Relaxed structures from a DFT study of Zr on Sc's site in ScAl7N8 (Cm)

They can include metastable forms and reference structures, such as a clean host or a free molecule. Learned potentials proposed many of the starting structures, and made any amorphous part.

A periodic cell (Al28N32Sc3Zr, net moment 1 μB), relaxed in HSE06:
64
Lattice="-5.0116 6.3218 5.4805 5.0116 6.3218 -5.4805 -5.0257 6.3218 -5.484" pbc="T T T"
Al 0.042 11.041 -8.211
N -0.63 9.485 -7.416
Al -2.511 9.483 -7.328
Al -2.439 12.646 -7.306
N -0.522 12.647 -7.305
N 2.037 6.328 -5.462
Zr 4.866 6.402 -5.524
Al -4.96 9.49 -5.454
N -3.012 9.491 -5.465
Sc -0.023 9.478 -5.49
N 2.041 9.497 -5.48
Sc -5.014 12.645 -5.485
N -2.948 12.646 -5.481
Al -4.967 15.8 -5.451
N -3.022 15.806 -5.46
Al 0.04 6.32 -5.448
Al -2.465 7.878 -4.553
N -0.571 7.809 -4.49
Al 2.507 7.956 -4.508
N -5.601 10.981 -4.504
Al -2.458 11.081 -4.54
N -0.576 11.149 -4.51
Al -2.458 14.213 -4.538
N -5.597 14.306 -4.509
N -5.574 17.266 -4.479
N -5.649 8.056 -4.433
Al 0.039 11.062 -2.759
N -3.067 4.726 -2.717
Al 0.027 4.759 -2.729
N 1.939 4.759 -2.72
Al -4.982 7.937 -2.698
N -3.076 7.919 -2.73
Al 0.02 7.881 -2.721
N 1.926 7.896 -2.702
Al -5.001 11.042 -2.739
N -3.094 11.043 -2.737
N -3.09 14.246 -2.734
Al -4.998 14.251 -2.744
N -0.667 12.626 -2.013
N -0.623 6.319 -1.924
N -5.644 9.495 -1.912
Al -2.555 12.644 -1.878
Al -2.437 3.158 -1.82
N -0.521 3.151 -1.815
Al -2.507 6.323 -1.844
Al -7.528 9.491 -1.833
Al -2.434 9.488 -1.831
N -0.518 9.489 -1.822
N -5.525 12.647 -1.819
Al -7.452 12.656 -1.813
Al -4.978 6.325 0.028
N -3.027 6.327 0.012
Sc -5.014 9.492 0.011
N -2.947 9.486 -0.007
N -7.975 12.634 0.001
Al -2.46 4.736 0.942
Al -2.452 7.919 0.934
Al -7.489 11.087 0.945
N -5.586 7.82 0.981
Al -2.441 11.029 0.958
N -5.588 11.155 0.991
Al -4.955 7.89 2.74
N -3.052 7.892 2.743
N -3.068 4.762 2.759

A periodic cell (Al28N32Sc3Zr, charge +1), relaxed in DD-RSH-CAM:
64
Lattice="-5.0116 6.3218 5.4805 5.0116 6.3218 -5.4805 -5.0257 6.3218 -5.484" pbc="T T T"
Al 0.028 11.039 -8.195
N -0.632 9.484 -7.419
Al -2.517 9.483 -7.326
Al -2.445 12.643 -7.307
N -0.526 12.644 -7.313
N -2.989 6.323 -5.483
Al 0.031 6.321 -5.451
N 2.004 6.322 -5.465
Al -4.985 9.508 -5.461
N -3.037 9.479 -5.467
Sc -0.012 9.485 -5.487
N 2.057 9.481 -5.48
N -2.961 12.643 -5.486
Al -4.984 15.782 -5.463
N -3.035 15.807 -5.467
N -0.582 7.811 -4.499
Al -2.454 7.906 -4.524
Al 2.522 7.928 -4.529
N -5.603 7.981 -4.506
N -5.606 10.973 -4.497
Al -2.47 11.083 -4.54
N -0.587 11.153 -4.495
Al -2.47 14.203 -4.54
N -5.605 14.316 -4.498
N -5.603 17.303 -4.503
Al 0.035 11.065 -2.752
N -3.079 4.727 -2.727
Al 0.028 4.765 -2.733
N 1.938 4.754 -2.725
Al -4.984 7.927 -2.717
N -3.08 7.917 -2.726
Al 0.028 7.875 -2.733
N 1.939 7.889 -2.725
Al -4.99 11.039 -2.74
N -3.08 11.048 -2.727
Al -4.989 14.249 -2.741
N -3.079 14.236 -2.726
N -0.625 6.32 -1.931
N -5.644 9.481 -1.938
Al -7.439 12.643 -1.852
Al -2.539 12.642 -1.856
N -0.622 12.645 -1.925
Al -2.437 3.157 -1.824
N -0.52 3.157 -1.822
Al -2.508 6.322 -1.84
Al -7.528 9.482 -1.846
Al -2.434 9.486 -1.823
N -0.518 9.484 -1.823
N -5.534 12.644 -1.823
Al -4.984 6.32 0.029
N -3.031 6.322 0.015
Sc -0.003 6.322 0.001
Sc -5.023 9.48 -0.007
N -2.955 9.483 0.001
Zr -0.019 12.638 -0.002
Al -2.462 4.727 0.94
Al -2.461 7.915 0.94
N -5.598 7.811 0.982
Al -2.49 11.037 0.951
Al -7.468 11.06 0.954
N -5.595 11.153 0.982
Al -4.976 7.901 2.725
N -3.073 4.757 2.757
N -3.072 7.887 2.758

A periodic cell (Al28N32Sc3Zr, charge -1, net moment 2 μB), relaxed in DD-RSH-CAM:
64
Lattice="-5.0116 6.3218 5.4805 5.0116 6.3218 -5.4805 -5.0257 6.3218 -5.484" pbc="T T T"
Al 0.049 11.015 -8.195
N -0.631 9.464 -7.391
Al -2.512 9.479 -7.323
Al -2.422 12.643 -7.338
N -0.509 12.643 -7.315
N -3.006 6.322 -5.472
Al 0.031 6.321 -5.453
Zr 4.695 6.322 -5.475
N -3.02 9.494 -5.47
Sc -0.004 9.458 -5.475
N 2.058 9.485 -5.481
Sc -4.991 12.643 -5.498
N -2.926 12.643 -5.496
N -3.02 15.793 -5.47
Al -4.961 9.514 -5.449
Al -4.961 15.772 -5.449
N -0.601 7.803 -4.488
Al -2.504 7.864 -4.548
Al 2.586 7.929 -4.517
N -5.601 11.01 -4.506
Al -2.448 11.077 -4.546
N -0.57 11.139 -4.519
Al -2.449 14.209 -4.546
N -5.602 14.276 -4.506
N -5.584 8.138 -4.422
N -5.585 17.149 -4.422
Al 0.049 11.08 -2.756
N -3.061 4.719 -2.709
N 1.928 4.749 -2.716
Al 0.02 4.763 -2.736
N -3.061 7.924 -2.709
Al 0.021 7.88 -2.737
N 1.928 7.894 -2.716
Al -4.962 7.95 -2.715
Al -5.003 11.048 -2.741
N -3.095 11.041 -2.745
Al -5.004 14.239 -2.741
N -3.095 14.245 -2.745
N -0.658 12.643 -2.074
N -0.624 6.321 -1.929
N -5.642 9.501 -1.91
Al -2.524 12.643 -1.883
Al -2.428 3.145 -1.817
N -0.513 3.154 -1.823
Al -2.507 6.322 -1.842
Al -7.524 9.486 -1.843
Al -2.428 9.497 -1.817
N -0.513 9.488 -1.824
Al -7.49 12.643 -1.791
N -5.556 12.643 -1.822
Al -4.981 6.321 0.023
N -3.034 6.321 0.012
Sc -5.016 9.507 0.006
N -2.954 9.479 0
N -3.021 12.643 -0.007
Al -2.454 4.73 0.937
Al -2.454 7.913 0.937
Al -7.515 11.101 0.933
N -5.582 7.825 0.962
Al -2.426 11.035 0.963
N -5.613 11.162 0.992
N -3.061 4.752 2.748
Al -4.963 7.884 2.725
N -3.061 7.891 2.748

A periodic cell (Al28N32Sc3Zr, charge -2, net moment 3 μB), relaxed in DD-RSH-CAM:
64
Lattice="-5.0116 6.3218 5.4805 5.0116 6.3218 -5.4805 -5.0257 6.3218 -5.484" pbc="T T T"
Al 0.046 11.138 -8.28
N -0.606 9.513 -7.464
Al -2.483 9.499 -7.344
Al -2.453 12.652 -7.273
N -0.557 12.645 -7.211
Al -0.048 6.31 -5.462
N 1.909 6.319 -5.457
Al -4.939 9.381 -5.482
Sc -0.12 9.505 -5.495
N 1.947 9.498 -5.49
N -2.915 9.556 -5.473
Sc -5.027 12.616 -5.477
Al -4.99 15.818 -5.45
N -2.967 12.658 -5.444
N -3.022 15.782 -5.446
Zr -4.862 6.545 -5.343
N -0.599 7.812 -4.486
Al -2.537 7.859 -4.544
Al 2.394 7.93 -4.516
N -5.589 10.937 -4.514
Al -2.441 11.111 -4.505
Al -2.443 14.203 -4.499
N -5.586 14.301 -4.518
N -5.638 17.276 -4.53
N -5.846 8.096 -4.409
N -0.567 11.17 -4.449
Al -4.964 7.849 -2.77
Al -4.977 14.262 -2.754
N -3.054 4.72 -2.717
Al 0.026 4.763 -2.727
N 1.938 4.771 -2.716
Al -0.019 7.886 -2.717
N 1.872 7.882 -2.672
N -3.028 7.95 -2.656
Al -4.989 11.005 -2.748
N -3.087 11.044 -2.711
Al 0.032 11.09 -2.695
N -3.075 14.235 -2.706
N -0.627 6.316 -1.92
N -5.629 9.46 -1.911
Al -7.41 12.63 -1.875
N -5.509 12.641 -1.874
N -0.659 12.602 -1.909
Al -2.457 3.166 -1.801
N -0.555 3.209 -1.829
Al -2.508 6.324 -1.843
Al -7.514 9.466 -1.836
Al -2.422 9.5 -1.798
N -0.516 9.489 -1.808
Al -2.517 12.633 -1.81
N -7.762 12.543 -0.067
N -3.012 6.313 0.027
Sc -5.009 9.449 0.016
N -2.955 9.484 0.013
Al -4.973 6.328 0.086
Al -2.458 4.686 0.934
Al -2.442 7.921 0.935
Al -2.467 11.064 0.938
Al -7.438 11.042 0.959
N -5.562 11.118 0.995
N -5.573 7.813 1.057
N -3.06 4.736 2.747
N -3.027 7.893 2.737
Al -4.956 7.869 2.882

A periodic cell (Al28N32Sc3Zr, charge -3, net moment 2 μB), relaxed in DD-RSH-CAM:
64
Lattice="-5.0116 6.3218 5.4805 5.0116 6.3218 -5.4805 -5.0257 6.3218 -5.484" pbc="T T T"
Al 0.058 11.144 -8.29
N -0.568 9.506 -7.521
Al -2.439 9.526 -7.384
Al -2.442 12.663 -7.281
Al -2.501 15.772 -7.328
N -0.541 12.645 -7.21
Sc -0.241 9.523 -5.503
N 1.876 9.498 -5.498
N -2.677 9.661 -5.537
Sc -5.014 12.579 -5.471
Al -4.896 9.278 -5.412
N -2.954 12.682 -5.442
Al -4.981 15.819 -5.45
N -3.015 15.786 -5.446
Zr -4.898 6.607 -5.307
Al -2.644 7.927 -4.559
N -0.6 7.809 -4.478
Al 2.241 7.898 -4.525
N -5.577 10.882 -4.518
Al -2.383 11.159 -4.505
Al -2.429 14.217 -4.499
N -5.572 14.284 -4.537
N -5.633 17.282 -4.543
N -0.519 11.214 -4.415
Al -4.928 7.862 -2.839
Al -4.979 10.991 -2.758
Al -4.961 14.252 -2.771
N -3.047 4.724 -2.713
Al 0.029 4.746 -2.722
N 1.942 4.786 -2.738
Al -0.064 7.883 -2.702
N -3.074 11.046 -2.72
Al 0.053 11.105 -2.672
N -3.063 14.23 -2.711
N -2.969 7.945 -2.589
N 1.819 7.879 -2.642
N -0.616 6.291 -1.904
N -5.621 9.45 -1.926
Al -7.416 12.632 -1.872
N -5.518 12.634 -1.9
N -0.653 12.615 -1.886
Al -2.467 3.165 -1.78
N -0.554 3.203 -1.808
Al -2.49 6.319 -1.825
Al -2.409 9.505 -1.783
N -0.512 9.507 -1.797
Al -2.519 12.632 -1.804
N -7.752 12.545 -0.069
N -2.989 6.299 0.044
Sc -5.002 9.45 0.005
N -2.95 9.487 0.025
Al -5.125 12.625 0.014
N -3.177 12.604 -0.007
Al -4.943 6.338 0.084
Al -2.464 4.647 0.933
Al -2.428 7.916 0.93
Al -2.467 11.08 0.925
Al -7.446 11.053 0.959
N -5.574 11.1 1.002
N -1.01 1.68 1.092
N -5.558 7.825 1.058
N -3.021 7.902 2.732
N -3.047 4.729 2.754
Al -4.952 7.884 2.895

A periodic cell (Al28N32Sc3Zr, net moment 1 μB), relaxed in DD-RSH-CAM:
64
Lattice="-5.0116 6.3218 5.4805 5.0116 6.3218 -5.4805 -5.0257 6.3218 -5.484" pbc="T T T"
Al 0.035 11.028 -8.222
N -0.633 9.478 -7.417
Al -2.516 9.477 -7.328
Al -2.436 12.643 -7.313
N -0.521 12.64 -7.315
N -2.957 6.328 -5.475
Al 0.035 6.318 -5.451
N 2.031 6.319 -5.466
Zr 4.859 6.409 -5.493
Al -4.97 9.504 -5.457
N -3.023 9.489 -5.467
Sc -0.011 9.476 -5.494
N 2.054 9.49 -5.482
Sc -5.013 12.641 -5.489
N -2.947 12.644 -5.487
Al -4.973 15.787 -5.452
N -3.025 15.804 -5.465
N -0.572 7.809 -4.495
Al -2.461 7.882 -4.543
Al 2.527 7.945 -4.517
N -5.601 10.984 -4.502
Al -2.458 11.079 -4.543
N -0.578 11.141 -4.515
Al -2.459 14.209 -4.541
N -5.601 14.296 -4.507
N -5.603 17.237 -4.486
N -5.62 8.068 -4.438
Al 0.042 11.061 -2.762
N -3.072 4.722 -2.722
Al 0.027 4.76 -2.734
N 1.936 4.754 -2.72
Al -4.974 7.937 -2.698
N -3.07 7.918 -2.723
Al 0.024 7.877 -2.731
N 1.932 7.892 -2.712
Al -4.998 11.042 -2.738
N -3.091 11.04 -2.737
Al -4.998 14.243 -2.745
N -3.087 14.242 -2.734
N -0.654 12.611 -2.014
N -0.624 6.317 -1.93
N -5.641 9.491 -1.916
Al -2.534 12.641 -1.878
N -0.516 3.148 -1.821
Al -2.431 3.154 -1.824
Al -2.508 6.318 -1.845
Al -7.526 9.488 -1.839
Al -2.432 9.485 -1.826
N -0.516 9.48 -1.824
N -5.532 12.643 -1.822
Al -7.462 12.655 -1.812
Al -4.983 6.319 0.026
N -3.032 6.32 0.011
Sc -5.023 9.486 0.008
N -2.959 9.476 -0.007
Al -2.458 4.733 0.942
Al -2.455 7.912 0.934
Al -7.49 11.094 0.943
N -5.59 7.812 0.98
Al -2.456 11.021 0.958
N -5.591 11.152 0.988
Al -4.966 7.87 2.737
N -3.063 7.888 2.744
N -3.065 4.757 2.757

A periodic cell (Al28N32Sc3Zr, charge -3), relaxed in DD-RSH-CAM:
64
Lattice="-5.0116 6.3218 5.4805 5.0116 6.3218 -5.4805 -5.0257 6.3218 -5.484" pbc="T T T"
Al 0.083 11.12 -8.243
N -0.576 9.498 -7.501
Al -2.447 9.513 -7.361
Al -2.438 12.665 -7.284
N -0.533 12.638 -7.228
Sc -0.267 9.505 -5.48
N 1.848 9.519 -5.514
N -2.702 9.628 -5.508
Sc -5 12.587 -5.468
N -2.999 15.785 -5.45
Al -4.893 9.281 -5.432
N -2.942 12.677 -5.444
Al -4.95 15.829 -5.438
Zr -5.142 6.585 -5.308
Al -2.749 7.84 -4.564
N -0.56 7.781 -4.475
Al 2.177 7.919 -4.521
N -5.564 10.886 -4.528
Al -2.388 11.147 -4.504
Al -2.421 14.221 -4.509
N -5.563 14.296 -4.535
N -5.605 17.289 -4.491
N -0.527 11.219 -4.412
Al -4.886 7.85 -2.874
Al -4.973 10.994 -2.763
Al -4.963 14.251 -2.765
N -3.034 4.733 -2.717
Al 0.023 4.743 -2.72
N 1.939 4.776 -2.72
Al -0.077 7.885 -2.69
N -3.061 11.057 -2.717
Al 0.082 11.124 -2.681
N -3.063 14.238 -2.72
N 1.809 7.879 -2.628
N -2.917 7.966 -2.569
N -0.611 6.284 -1.893
Al -7.497 9.449 -1.856
N -5.599 9.441 -1.944
Al -7.427 12.627 -1.856
N -5.511 12.631 -1.901
N -0.626 12.66 -1.92
Al -2.468 3.168 -1.783
N -0.556 3.187 -1.813
Al -2.48 6.326 -1.819
Al -2.383 9.525 -1.773
N -0.49 9.539 -1.783
Al -2.517 12.648 -1.825
N -7.787 12.524 -0.086
N -2.986 6.304 0.045
Sc -4.989 9.454 -0.011
N -2.929 9.493 0.039
Al -5.11 12.61 0.009
N -3.136 12.59 -0.01
Al -4.94 6.335 0.075
Al -2.456 4.646 0.921
Al -2.417 7.914 0.933
Al -7.455 11.068 0.944
N -5.549 7.831 1.037
N -5.567 11.093 1
Al -2.47 11.065 0.956
N -1.082 1.739 1.089
N -3.029 4.727 2.738
N -3.011 7.901 2.732
Al -4.925 7.901 2.856

A periodic cell (Al28N32Sc3Zr, charge -2, net moment 1 μB), relaxed in DD-RSH-CAM:
64
Lattice="-5.0116 6.3218 5.4805 5.0116 6.3218 -5.4805 -5.0257 6.3218 -5.484" pbc="T T T"
Al 0.068 11.084 -8.22
N -0.585 9.488 -7.483
Al -2.457 9.513 -7.359
N -0.525 12.642 -7.254
Al -2.442 12.663 -7.288
Al -2.502 15.781 -7.325
Al -0.075 6.296 -5.459
Sc -0.234 9.505 -5.475
N 1.879 9.504 -5.5
N -2.753 9.626 -5.508
Sc -5.011 12.594 -5.468
N -2.948 12.675 -5.455
N -3.015 15.781 -5.45
Zr -5.047 6.552 -5.35
Al -4.881 9.299 -5.401
Al -4.964 15.824 -5.44
Al -2.678 7.858 -4.59
N -0.608 7.785 -4.477
Al 2.24 7.918 -4.512
N -5.567 10.891 -4.517
Al -2.398 11.149 -4.51
Al -2.433 14.217 -4.516
N -5.569 14.3 -4.523
N -5.584 17.316 -4.489
N -0.533 11.219 -4.422
Al -4.946 7.891 -2.826
Al -4.976 11.008 -2.753
Al -4.96 14.247 -2.757
N -3.046 4.729 -2.717
Al 0.028 4.745 -2.711
N 1.944 4.776 -2.724
Al -0.063 7.883 -2.701
N -3.061 11.06 -2.716
Al 0.071 11.116 -2.688
N -3.057 14.239 -2.717
N -2.997 7.948 -2.624
N 1.822 7.884 -2.642
N -0.62 6.294 -1.899
N -5.619 9.462 -1.928
Al -7.42 12.619 -1.86
N -5.512 12.635 -1.88
N -0.614 12.673 -1.895
Al -2.456 3.164 -1.779
N -0.532 3.171 -1.793
Al -2.492 6.328 -1.827
Al -2.405 9.504 -1.796
N -0.508 9.527 -1.793
Al -2.52 12.649 -1.821
N -7.823 12.506 -0.079
N -2.991 6.308 0.038
Sc -4.984 9.464 -0.006
N -2.921 9.495 0.028
N -3.12 12.606 0
Al -4.943 6.335 0.063
Al -2.456 4.658 0.927
Al -2.422 7.915 0.937
Al -7.445 11.043 0.948
N -5.558 7.83 1.021
N -5.566 11.1 1.007
Al -2.462 11.068 0.953
N -1.002 1.704 1.095
N -3.041 4.731 2.741
N -3.025 7.897 2.742
Al -4.939 7.908 2.808
